Relaxed structures from a DFT study of interstitial H in amorphous In-Ga-Zn oxide (In:Ga:Zn = 3:1:1)

They can include metastable forms and reference structures, such as a clean host or a free molecule. Learned potentials proposed many of the starting structures, and made any amorphous part.

A periodic cell (Ga14HIn42O98Zn14, charge -1), relaxed in r2SCAN:
169
Lattice="13.0419 0 0 0 13.0419 0 0 0 13.0419" pbc="T T T"
In 4.737 0.552 0.055
O 3.047 4.217 0.146
In 6.742 9.645 0.136
In 7.927 12.618 0.107
O 1.696 6.886 0.234
O 9.92 12.157 0.393
In 5.044 4.375 0.738
O 4.979 6.496 0.716
O 11.356 1.43 0.799
O 8.829 9.447 0.846
O 7.484 4.48 0.944
In 3.388 8.083 0.879
In 12.944 6.006 0.968
O 6.219 11.615 0.959
O 11.337 4.523 1.062
O 1.484 2.268 1.229
O 5.675 2.395 1.17
Ga 9.487 4.895 1.385
In 1.537 11.069 1.373
In 12.572 2.85 1.713
O 8.124 0.986 1.804
In 6.891 6.713 1.758
O 3.953 0.392 1.932
Ga 7.465 2.794 1.964
Zn 2.391 3.891 2.044
O 6.132 8.743 2.023
O 9.088 6.625 2.06
In 9.762 10.794 2.109
O 3.405 10.326 2.186
O 0.908 12.742 2.438
O 9.285 3.372 2.483
O 0.655 4.531 2.5
Zn 2.177 0.997 2.577
In 10.13 1.197 2.566
H 6.875 9.051 2.575
In 4.982 11.659 2.605
O 4.122 4.208 2.729
O 12.877 7.031 2.799
O 3.221 7.431 2.822
O 0.342 10.224 2.913
In 4.779 2.02 3.248
O 10.859 12.313 3.208
O 10.456 9.263 3.343
O 8.254 11.414 3.533
O 11.675 2.324 3.572
O 6.307 5.94 3.621
Zn 9.146 7.866 3.642
Zn 7.502 0.245 3.686
O 6.684 2.735 3.671
In 12.36 8.743 3.782
Ga 0.154 5.623 3.909
In 3.563 9.165 3.903
In 12.818 11.976 3.926
O 5.636 0.104 3.965
In 4.191 5.936 3.993
O 2.886 1.952 4.055
Zn 10.402 3.747 4.358
O 5.266 10.397 4.416
O 9.102 0.912 4.62
In 7.305 9.607 4.611
O 11.651 5.197 4.77
In 6.717 4.332 5.014
O 1.609 5.732 5.087
In 9.787 11.965 5.176
O 8.756 4.04 5.347
O 2.081 9.664 5.286
Zn 12.41 1.942 5.378
O 3.816 7.556 5.383
O 0.411 0.231 5.585
O 4.724 4.609 5.574
O 9.61 7.404 5.559
O 12.808 7.91 5.615
Zn 5.043 12.043 5.587
O 11.729 11.258 5.684
O 3.159 12.444 5.834
In 2.357 1.31 6.008
O 0.935 2.849 5.998
In 1.798 7.703 6.077
O 8.586 10.529 6.134
Zn 8.778 5.776 6.217
O 10.964 2.672 6.385
In 11.418 6.611 6.384
In 9.009 1.93 6.515
Ga 1.205 4.551 6.458
O 6.76 8.499 6.534
Zn 4.874 8.626 6.543
Ga 2.594 10.884 6.577
O 4.145 2.12 6.819
Zn 8.797 8.737 6.784
O 6.294 12.823 6.762
Ga 12.825 12.089 6.928
O 7.024 2.552 6.977
O 7.068 5.565 7.063
Ga 4.196 3.966 7.189
O 4.219 10.356 7.272
O 9.361 12.951 7.261
Ga 5.689 1.34 7.444
O 12.817 5.243 7.443
Zn 7.746 11.754 7.401
O 10.093 5.489 7.64
O 1.075 10.946 7.595
O 2.508 4.453 7.722
O 1.689 7.452 8.103
In 11.259 3.745 8.202
O 4.585 7.781 8.334
In 6.64 7.192 8.361
O 12.181 12.999 8.354
In 7.378 4.038 8.501
O 1.874 1.227 8.623
O 11.454 7.812 8.559
O 8.58 8.103 8.553
O 9.32 2.843 8.65
O 5.232 4.121 8.684
O 6.929 10.929 8.944
Zn 1.659 3.163 8.97
In 13.026 6.531 9.091
O 5.275 1.042 9.245
In 4.966 9.905 9.206
In 10.291 12.596 9.197
O 12.76 2.787 9.299
O 10.04 10.548 9.34
Ga 3.01 7.612 9.412
Zn 1.268 10.318 9.443
In 9.756 6.58 9.478
Ga 0.042 0.964 9.678
In 3.317 0.243 9.794
Ga 11.186 9.205 9.801
O 7.862 5.688 9.865
O 11.401 5.301 10.013
O 2.951 9.408 9.993
O 8.553 0.301 10.139
In 8.217 9.612 10.117
O 6.354 8.463 10.184
O 1.591 12.066 10.196
Ga 8.798 2.092 10.304
In 6.537 12.543 10.3
O 7.145 2.968 10.378
In 4.891 3.161 10.494
O 2.669 3.787 10.512
O 12.825 9.563 10.477
O 4.559 11.63 10.451
O 1.165 6.991 10.639
O 11.425 0.326 10.839
O 3.788 6.632 10.766
O 9.884 8.309 10.915
O 0.802 1.195 11.427
O 3.779 1.589 11.53
O 9.566 3.103 11.623
In 7.838 4.563 11.75
In 2.268 5.542 11.712
In 5.575 7.08 11.695
O 7.533 10.928 11.66
O 5.697 4.734 11.76
Zn 3.462 10.421 11.806
In 11.285 4.301 11.858
Ga 1.237 12.505 11.93
O 6.522 0.615 12.063
In 0.465 8.398 12.097
In 1.919 2.692 12.227
O 0.316 4.391 12.366
O 9.563 5.598 12.544
O 4.733 9.046 12.548
Ga 11.442 13.004 12.682
O 7.383 7.48 12.764
O 2.837 12.124 12.806
O 12.913 11.851 12.936
O 11.833 7.527 13.005
In 9.656 7.724 13.006
O 1.934 9.55 12.978

A periodic cell (Ga14HIn42O98Zn14, charge -1), relaxed in HSE06:
169
Lattice="13.0419 0 0 0 13.0419 0 0 0 13.0419" pbc="T T T"
In 4.719 0.624 0.032
O 3.034 4.211 0.127
In 7.924 12.585 0.135
O 1.702 6.882 0.228
In 6.769 9.618 0.156
O 9.91 12.152 0.425
In 5.022 4.386 0.72
O 4.985 6.488 0.7
O 11.349 1.416 0.828
O 8.864 9.436 0.841
O 7.499 4.473 0.921
In 3.393 8.075 0.873
O 11.335 4.527 1.042
In 12.947 6.004 0.955
O 6.322 11.536 1.043
O 1.446 2.281 1.202
O 5.673 2.425 1.15
Ga 9.486 4.903 1.373
In 1.535 11.05 1.392
In 12.543 2.858 1.716
In 6.9 6.694 1.735
O 8.134 1.003 1.805
O 3.994 0.399 1.898
Ga 7.478 2.805 1.951
Zn 2.379 3.89 2.031
O 6.136 8.69 2.012
O 9.074 6.618 2.056
In 9.757 10.782 2.132
O 3.406 10.348 2.21
Zn 2.196 0.991 2.478
O 9.288 3.39 2.482
O 0.639 4.527 2.488
O 0.957 12.703 2.49
In 10.13 1.181 2.581
H 6.836 8.998 2.606
In 4.991 11.659 2.586
O 4.111 4.232 2.709
O 12.888 7.016 2.785
O 3.256 7.45 2.814
O 0.343 10.222 2.942
In 4.799 2.024 3.211
O 10.866 12.311 3.22
O 10.477 9.244 3.325
O 11.66 2.326 3.571
O 6.678 2.751 3.646
O 6.316 5.926 3.599
Zn 9.13 7.879 3.647
O 8.291 11.429 3.562
Zn 7.513 0.243 3.683
In 12.366 8.72 3.756
O 5.639 0.11 3.933
Ga 0.148 5.613 3.899
In 3.571 9.171 3.905
In 12.812 11.974 3.939
O 2.902 1.955 3.973
In 4.221 5.947 3.975
Zn 10.373 3.753 4.343
O 5.272 10.399 4.403
O 9.106 0.913 4.643
In 7.313 9.62 4.615
O 11.646 5.191 4.757
In 6.723 4.337 4.987
O 1.584 5.73 5.09
In 9.787 11.973 5.196
O 2.107 9.645 5.305
Zn 12.403 1.964 5.386
O 8.735 4.045 5.357
O 3.813 7.545 5.369
O 0.413 0.244 5.587
O 4.744 4.604 5.559
O 9.615 7.394 5.569
O 12.811 7.898 5.592
Zn 5.041 12.058 5.557
O 11.727 11.303 5.705
O 3.155 12.441 5.823
In 2.373 1.311 5.89
O 0.961 2.849 5.955
In 1.798 7.691 6.07
O 8.587 10.539 6.143
Zn 8.774 5.773 6.244
O 10.953 2.672 6.408
In 11.424 6.599 6.359
In 9.008 1.922 6.541
Ga 1.198 4.545 6.456
Zn 4.867 8.618 6.543
O 6.756 8.51 6.552
Ga 2.598 10.886 6.581
O 6.283 12.82 6.749
O 4.129 2.093 6.797
Zn 8.798 8.737 6.779
Ga 12.833 12.12 6.946
O 7.028 2.528 7.009
O 7.065 5.57 7.091
Ga 4.193 3.938 7.158
O 4.209 10.346 7.285
O 9.359 12.957 7.289
O 12.819 5.245 7.442
Zn 7.734 11.76 7.406
Ga 5.677 1.326 7.452
O 10.117 5.506 7.637
O 1.085 10.973 7.599
O 2.512 4.424 7.698
O 1.701 7.428 8.091
In 11.245 3.757 8.208
O 4.596 7.775 8.332
In 6.65 7.214 8.352
O 12.18 12.991 8.391
In 7.355 4.034 8.507
O 11.458 7.826 8.572
O 8.583 8.113 8.56
O 1.845 1.219 8.724
O 9.307 2.864 8.655
O 5.214 4.073 8.664
Zn 1.66 3.158 8.964
O 6.928 10.934 8.961
In 13.019 6.545 9.079
O 5.264 1.004 9.243
In 4.965 9.91 9.208
In 10.286 12.597 9.226
O 12.741 2.804 9.293
Ga 3.023 7.611 9.397
Zn 1.27 10.32 9.448
O 10.038 10.556 9.381
In 9.756 6.59 9.467
Ga 0.034 0.993 9.692
In 3.319 0.235 9.82
Ga 11.182 9.207 9.82
O 7.882 5.677 9.861
O 11.395 5.322 10.009
O 2.961 9.395 9.985
O 8.542 0.32 10.145
In 8.212 9.613 10.123
O 6.35 8.464 10.174
Ga 8.784 2.109 10.303
O 1.651 12.022 10.255
In 6.538 12.532 10.314
O 7.128 2.975 10.388
In 4.865 3.201 10.495
O 2.651 3.81 10.512
O 12.825 9.556 10.487
O 4.569 11.62 10.459
O 1.15 6.985 10.632
O 3.785 6.638 10.766
O 11.409 0.322 10.864
O 9.879 8.304 10.916
O 0.789 1.188 11.444
O 3.771 1.625 11.517
O 9.564 3.132 11.605
In 7.836 4.576 11.738
In 2.265 5.556 11.704
In 5.565 7.104 11.694
O 7.535 10.905 11.673
In 11.27 4.335 11.846
O 5.695 4.742 11.753
Zn 3.459 10.432 11.813
Ga 1.232 12.505 11.953
O 6.508 0.555 12.096
In 0.475 8.392 12.092
In 1.874 2.719 12.204
O 0.299 4.407 12.348
O 9.561 5.613 12.542
O 4.734 9.046 12.565
Ga 11.431 12.996 12.703
O 7.377 7.481 12.752
O 2.831 12.135 12.833
O 11.848 7.527 13.001
In 9.67 7.726 12.999
O 1.928 9.54 12.998
O 12.911 11.861 12.964

A periodic cell (Ga14HIn42O98Zn14, charge -1), relaxed in r2SCAN:
169
Lattice="13.0419 0 0 0 13.0419 0 0 0 13.0419" pbc="T T T"
In 4.796 0.669 0.041
O 3.03 4.263 0.174
O 1.633 6.945 0.233
In 7.905 12.514 0.243
In 6.816 9.65 0.431
O 9.959 12.242 0.528
In 5.044 4.44 0.818
O 11.38 1.458 0.933
O 7.491 4.399 0.94
O 4.96 6.55 0.879
In 3.238 8.162 0.923
O 9.052 9.454 0.877
O 11.3 4.556 1.032
In 12.892 6.086 0.957
O 6.086 11.634 1.032
O 5.63 2.424 1.161
In 1.176 10.981 1.171
O 1.371 2.324 1.294
Ga 9.426 4.805 1.342
O 12.382 10.013 1.743
O 3.787 0.533 1.835
O 8.105 0.98 1.799
In 12.488 2.983 1.816
In 6.943 6.839 1.949
In 10.332 10.661 1.944
Ga 7.427 2.766 1.981
Zn 2.281 3.986 2.052
O 9.145 6.501 2.102
O 3.087 10.185 2.135
O 6.494 8.836 2.393
O 9.281 3.32 2.507
O 0.578 4.731 2.542
In 4.572 11.715 2.455
Zn 1.982 0.947 2.579
In 10.123 1.136 2.618
O 1.012 12.41 2.659
O 4.022 4.169 2.758
O 12.456 7.165 2.752
O 3.044 7.385 2.859
In 4.642 2.042 3.263
O 8.285 11.411 3.362
O 10.955 12.214 3.467
Zn 7.381 0.227 3.558
O 11.651 2.321 3.644
O 6.253 5.826 3.601
Zn 10.264 6.974 3.576
O 10.421 9.069 3.595
O 6.595 2.702 3.662
In 12.628 9.054 3.666
O 5.519 0.108 3.79
In 3.55 9.109 3.907
Ga 0.067 5.895 3.968
In 4.149 5.905 3.984
O 2.747 1.852 4.093
In 7.1 9.849 4.112
O 5.052 10.537 4.223
In 12.967 11.684 4.216
Zn 10.355 3.732 4.355
O 8.989 0.935 4.535
O 11.38 5.43 4.549
H 10.012 9.231 4.458
In 6.676 4.275 5.027
O 1.601 5.623 5.045
In 9.6 12.004 5.083
O 12.921 7.641 5.326
O 2.091 9.599 5.334
Zn 12.356 1.81 5.436
O 8.712 4.046 5.353
O 3.852 7.515 5.373
Zn 5.013 12.152 5.435
O 9.586 7.363 5.474
O 4.71 4.631 5.588
O 6.746 8.454 5.607
O 0.096 0.013 5.803
O 3.129 12.408 5.758
O 8.543 10.447 5.934
In 2.414 1.292 6.139
O 0.865 2.728 6.066
In 1.862 7.595 6.065
Zn 8.705 5.791 6.223
O 10.938 2.739 6.346
Ga 1.186 4.453 6.425
In 11.38 6.717 6.408
In 9.016 1.929 6.469
Zn 5.088 8.494 6.491
O 4.339 2.102 6.614
Zn 8.437 8.606 6.551
Ga 2.751 10.824 6.567
O 6.378 12.771 6.583
O 7.068 2.515 6.972
O 7.03 5.554 7.121
O 9.344 12.897 7.098
Ga 4.219 3.898 7.172
O 4.388 10.251 7.204
Zn 7.707 11.603 7.316
Ga 5.772 1.248 7.385
O 12.796 5.269 7.352
O 11.628 10.806 7.429
Ga 12.947 12.074 7.389
O 10.048 5.536 7.622
O 2.51 4.352 7.672
O 1.393 11.064 7.733
O 1.76 7.391 8.085
In 11.222 3.831 8.168
O 2.241 1.281 8.344
O 4.7 7.707 8.27
O 11.457 7.849 8.308
O 8.349 8.097 8.384
In 7.406 3.953 8.503
O 12.18 0.191 8.599
O 9.356 2.814 8.643
O 5.234 4.101 8.69
In 6.584 6.928 8.709
Ga 11.492 9.655 8.871
Zn 1.701 3.046 8.97
In 13.024 6.578 9.042
O 6.998 10.865 8.95
In 10.242 12.498 9.024
O 5.39 0.906 9.16
In 5.044 9.882 9.2
O 12.748 2.967 9.341
In 9.732 6.717 9.404
Ga 3.09 7.562 9.388
Zn 1.475 10.292 9.517
O 10.015 10.534 9.57
In 3.43 0.23 9.696
O 8.531 0.291 9.935
O 7.877 5.624 9.861
Ga 12.563 1.284 10.026
O 11.392 5.422 9.951
O 3.111 9.334 9.977
O 12.859 9.514 10.126
In 8.241 9.557 10.216
O 1.798 12.06 10.208
Ga 8.854 2.042 10.316
O 6.319 8.422 10.304
In 6.605 12.493 10.345
O 7.152 2.926 10.397
In 4.841 3.273 10.542
O 2.632 3.813 10.525
O 4.637 11.59 10.469
O 1.175 7.015 10.594
O 3.835 6.597 10.772
O 9.579 8.119 10.914
O 11.09 0.613 10.963
O 0.797 1.28 11.37
O 3.793 1.614 11.481
O 9.609 3.138 11.576
In 2.229 5.591 11.724
In 7.817 4.501 11.754
In 11.263 4.466 11.82
O 5.691 4.782 11.819
Zn 3.523 10.479 11.848
O 7.527 10.879 11.796
In 5.512 7.177 11.898
In 0.293 8.451 11.921
Ga 1.333 12.604 11.853
O 6.616 0.588 12.101
In 1.888 2.754 12.273
O 0.306 4.44 12.352
O 9.486 5.57 12.549
Ga 11.381 0.09 12.733
O 4.718 9.098 12.74
O 1.812 9.586 12.747
O 11.773 7.375 12.762
O 12.898 12.052 12.774
In 9.61 7.691 12.946
O 2.813 12.132 12.852
O 7.338 7.548 12.966

A periodic cell (Ga14HIn42O98Zn14, charge -1), relaxed in HSE06:
169
Lattice="13.0419 0 0 0 13.0419 0 0 0 13.0419" pbc="T T T"
In 4.846 0.837 0.013
O 3.039 4.24 0.138
O 1.647 6.904 0.272
In 7.909 12.492 0.271
In 6.849 9.636 0.443
O 9.952 12.236 0.524
In 5.029 4.481 0.826
O 7.519 4.389 0.923
O 4.986 6.56 0.88
In 3.212 8.182 0.923
O 9.095 9.45 0.868
O 11.366 1.456 0.96
O 11.3 4.569 1.032
In 12.882 6.108 0.977
In 1.181 11.002 1.147
O 6.168 11.569 1.081
O 5.636 2.489 1.158
O 1.342 2.344 1.28
Ga 9.428 4.816 1.344
O 3.818 0.547 1.749
O 12.415 10.014 1.733
O 8.106 0.994 1.803
In 12.465 2.99 1.828
In 6.957 6.85 1.948
In 10.408 10.643 1.885
Ga 7.452 2.783 1.984
Zn 2.263 4.01 2.021
O 9.135 6.494 2.119
O 3.086 10.209 2.134
O 6.562 8.828 2.404
In 4.584 11.722 2.39
Zn 2.002 0.943 2.523
O 9.288 3.334 2.515
O 0.556 4.732 2.542
In 10.114 1.137 2.637
O 0.997 12.426 2.64
O 3.997 4.196 2.752
O 12.522 7.191 2.768
O 3.104 7.416 2.852
In 4.639 2.06 3.237
O 8.209 11.446 3.441
O 10.913 12.19 3.447
Zn 7.361 0.246 3.572
O 11.643 2.322 3.648
O 6.583 2.715 3.644
O 6.259 5.823 3.582
Zn 10.219 6.988 3.611
O 10.428 9.063 3.586
O 5.482 0.128 3.732
In 12.631 9.066 3.689
In 3.519 9.139 3.911
Ga 0.059 5.899 3.974
In 4.175 5.928 3.981
O 2.773 1.81 4.066
In 7.069 9.86 4.125
O 5.029 10.549 4.185
In 12.941 11.695 4.176
Zn 10.352 3.739 4.369
H 10.026 9.274 4.437
O 8.997 0.948 4.546
O 11.371 5.45 4.546
In 6.688 4.284 4.996
O 1.573 5.624 5.058
In 9.564 12.006 5.072
Zn 12.352 1.805 5.448
O 8.697 4.047 5.358
O 3.829 7.515 5.367
O 12.918 7.65 5.358
O 2.101 9.589 5.366
Zn 4.985 12.178 5.372
O 9.584 7.346 5.506
O 4.742 4.641 5.58
O 6.733 8.494 5.628
O 3.123 12.412 5.792
O 0.002 13.015 5.792
O 0.892 2.705 6.034
O 8.583 10.439 5.955
In 2.461 1.308 6.131
In 1.854 7.589 6.081
Zn 8.713 5.766 6.268
O 10.932 2.744 6.356
Ga 1.182 4.434 6.42
In 11.387 6.724 6.421
In 9.028 1.916 6.488
Zn 5.064 8.486 6.497
O 6.396 12.756 6.494
O 4.386 2.094 6.582
Zn 8.44 8.607 6.553
Ga 2.747 10.826 6.593
O 7.097 2.481 7.011
Ga 4.24 3.88 7.147
O 9.343 12.896 7.102
O 7.037 5.534 7.163
O 4.365 10.229 7.242
Zn 7.683 11.585 7.296
Ga 5.801 1.206 7.359
O 12.803 5.25 7.358
O 11.622 10.746 7.419
Ga 12.904 12.034 7.373
O 2.526 4.308 7.637
O 10.079 5.541 7.635
O 1.37 11.06 7.73
O 1.785 7.333 8.097
In 11.214 3.828 8.174
O 2.312 1.286 8.331
O 4.734 7.678 8.276
O 11.481 7.83 8.337
O 8.363 8.085 8.392
In 7.387 3.928 8.529
O 12.165 0.118 8.637
O 9.363 2.82 8.659
O 5.219 4.061 8.69
In 6.617 6.931 8.722
Ga 11.495 9.644 8.884
Zn 1.704 3.022 8.95
In 13.031 6.546 9.044
O 7.003 10.853 8.954
In 10.211 12.487 9.028
O 5.425 0.768 9.099
In 5.048 9.888 9.22
O 12.748 2.931 9.287
In 9.742 6.706 9.411
Ga 3.134 7.551 9.367
Zn 1.486 10.296 9.513
O 10.019 10.53 9.579
In 3.471 0.23 9.695
O 7.888 5.616 9.868
O 8.535 0.296 9.954
Ga 12.536 1.276 10.015
O 11.391 5.406 9.961
O 3.117 9.315 9.961
O 12.859 9.543 10.143
In 8.247 9.553 10.216
O 1.855 12.059 10.204
Ga 8.856 2.051 10.328
O 6.318 8.418 10.308
O 7.155 2.932 10.418
In 6.622 12.465 10.362
O 2.579 3.845 10.523
O 4.653 11.57 10.507
In 4.747 3.412 10.568
O 1.114 7.003 10.625
O 3.82 6.592 10.784
O 9.578 8.113 10.907
O 11.07 0.66 10.977
O 0.807 1.28 11.329
O 3.818 1.662 11.438
O 9.61 3.156 11.584
In 2.2 5.613 11.737
In 7.822 4.501 11.754
In 11.248 4.48 11.832
O 5.698 4.813 11.83
O 7.547 10.862 11.799
Ga 1.297 12.596 11.82
In 5.499 7.208 11.909
In 0.267 8.461 11.911
Zn 3.513 10.49 11.867
O 6.633 0.552 12.121
In 1.818 2.783 12.26
O 0.284 4.434 12.349
O 9.486 5.586 12.554
Ga 11.359 0.111 12.734
O 12.859 12.062 12.742
O 11.775 7.397 12.789
O 4.706 9.094 12.76
O 1.792 9.538 12.767
In 9.613 7.695 12.929
O 2.708 12.087 12.874
O 7.339 7.564 12.966

A periodic cell (Ga14In42O98Zn14), relaxed in r2SCAN:
168
Lattice="13.0419 0 0 0 13.0419 0 0 0 13.0419" pbc="T T T"
In 4.784 0.701 0.038
O 3.071 4.243 0.08
O 1.664 6.894 0.18
In 7.907 12.547 0.188
In 6.791 9.639 0.376
O 9.927 12.182 0.597
In 5.057 4.438 0.768
O 4.95 6.549 0.829
O 8.981 9.44 0.816
O 11.365 1.381 0.909
O 7.519 4.417 0.925
In 12.915 6.053 0.893
In 3.249 8.116 0.872
O 11.325 4.521 1.009
O 6.161 11.621 1.017
O 1.425 2.342 1.185
O 5.652 2.438 1.161
In 1.461 11.068 1.235
Ga 9.463 4.827 1.34
In 12.519 2.89 1.744
O 8.103 0.985 1.808
O 3.87 0.509 1.858
Zn 2.339 3.999 1.936
In 6.894 6.839 1.88
Ga 7.451 2.788 1.961
O 9.108 6.542 2.058
O 3.26 10.266 2.109
In 9.86 10.694 2.159
O 0.911 12.782 2.315
O 6.552 8.848 2.39
Zn 2.117 1.107 2.546
O 9.305 3.336 2.503
O 0.609 4.591 2.458
In 4.745 11.736 2.505
In 10.102 1.152 2.613
O 4.048 4.202 2.717
O 12.725 7.05 2.743
O 3.092 7.423 2.819
O 0.221 10.302 2.82
In 4.706 2.079 3.271
O 8.23 11.404 3.4
O 10.456 9.212 3.519
O 10.882 12.178 3.479
Zn 7.413 0.294 3.63
O 11.671 2.263 3.607
O 6.268 5.858 3.581
Zn 9.703 7.442 3.574
O 6.65 2.718 3.66
In 12.454 8.772 3.79
O 5.563 0.135 3.865
Ga 0.095 5.662 3.874
In 3.484 9.161 3.879
In 12.938 12.058 3.863
In 4.163 5.946 3.955
O 2.822 1.914 4.107
In 7.067 9.81 4.178
Zn 10.364 3.733 4.337
O 5.054 10.529 4.285
O 9.033 0.886 4.575
O 11.544 5.254 4.67
In 6.682 4.312 5.01
O 1.553 5.652 5.051
In 9.637 11.945 5.198
O 8.716 4.022 5.34
O 3.798 7.562 5.344
O 1.979 9.644 5.259
Zn 12.338 1.831 5.435
O 9.55 7.326 5.473
O 12.832 7.819 5.549
Zn 4.981 12.149 5.489
O 4.705 4.661 5.554
O 6.749 8.383 5.642
O 3.065 12.426 5.672
O 12.963 12.968 5.691
O 0.873 2.702 6.04
In 1.816 7.628 6.042
O 8.414 10.482 5.962
In 2.471 1.332 6.144
Zn 8.693 5.754 6.23
O 10.934 2.705 6.379
Ga 1.159 4.445 6.411
In 11.366 6.599 6.356
In 9.015 1.92 6.491
Zn 5.057 8.517 6.454
Zn 8.474 8.635 6.546
Ga 2.678 10.845 6.502
O 4.357 2.149 6.622
O 6.301 12.786 6.668
O 7.076 2.515 6.991
O 7.008 5.547 7.097
Ga 4.223 3.952 7.156
O 4.31 10.268 7.161
O 11.595 10.667 7.205
O 9.323 12.886 7.159
Ga 12.844 11.991 7.285
Ga 5.758 1.292 7.437
O 12.796 5.218 7.392
Zn 7.663 11.642 7.354
O 2.496 4.334 7.639
O 10.027 5.487 7.619
O 1.344 11.096 7.686
O 1.749 7.39 8.059
In 11.219 3.799 8.198
O 4.687 7.737 8.236
O 2.23 1.258 8.325
O 11.408 7.793 8.274
O 8.352 8.092 8.365
In 7.408 3.973 8.498
O 12.148 0.081 8.564
O 9.344 2.799 8.664
O 5.235 4.137 8.675
In 6.576 6.946 8.662
Ga 11.462 9.614 8.738
Zn 1.669 3.027 8.926
In 13.003 6.591 9.014
O 6.955 10.862 8.954
In 10.198 12.506 9.114
O 5.349 0.974 9.214
In 5.01 9.883 9.155
O 12.728 2.866 9.348
Ga 3.079 7.569 9.345
In 9.734 6.708 9.384
O 9.995 10.502 9.447
Zn 1.446 10.296 9.45
In 3.387 0.222 9.711
O 7.872 5.64 9.845
O 11.384 5.394 9.947
O 8.494 0.29 9.999
Ga 12.577 1.163 10.003
O 3.075 9.339 9.96
O 12.829 9.493 10.028
In 8.231 9.546 10.18
O 1.747 12.042 10.205
Ga 8.798 2.052 10.323
O 6.304 8.424 10.264
In 6.559 12.481 10.348
O 7.133 2.952 10.395
O 4.597 11.588 10.437
In 4.851 3.243 10.504
O 2.624 3.787 10.46
O 1.148 7.015 10.572
O 3.825 6.591 10.712
O 9.588 8.125 10.89
O 11.126 0.451 10.978
O 0.739 1.206 11.416
O 3.769 1.608 11.478
O 9.589 3.108 11.593
In 7.826 4.535 11.744
In 2.231 5.57 11.655
O 7.522 10.894 11.749
In 11.264 4.393 11.792
O 5.697 4.789 11.783
In 5.508 7.156 11.832
Zn 3.517 10.453 11.81
In 0.308 8.48 11.857
Ga 1.263 12.521 11.866
O 6.585 0.608 12.087
In 1.892 2.726 12.188
O 0.304 4.434 12.295
O 9.528 5.574 12.539
O 4.715 9.085 12.693
O 1.806 9.562 12.811
O 12.88 11.853 12.819
O 2.811 12.127 12.82
Ga 11.395 12.993 12.773
O 7.324 7.53 12.907
O 11.806 7.539 12.888
In 9.616 7.697 12.91
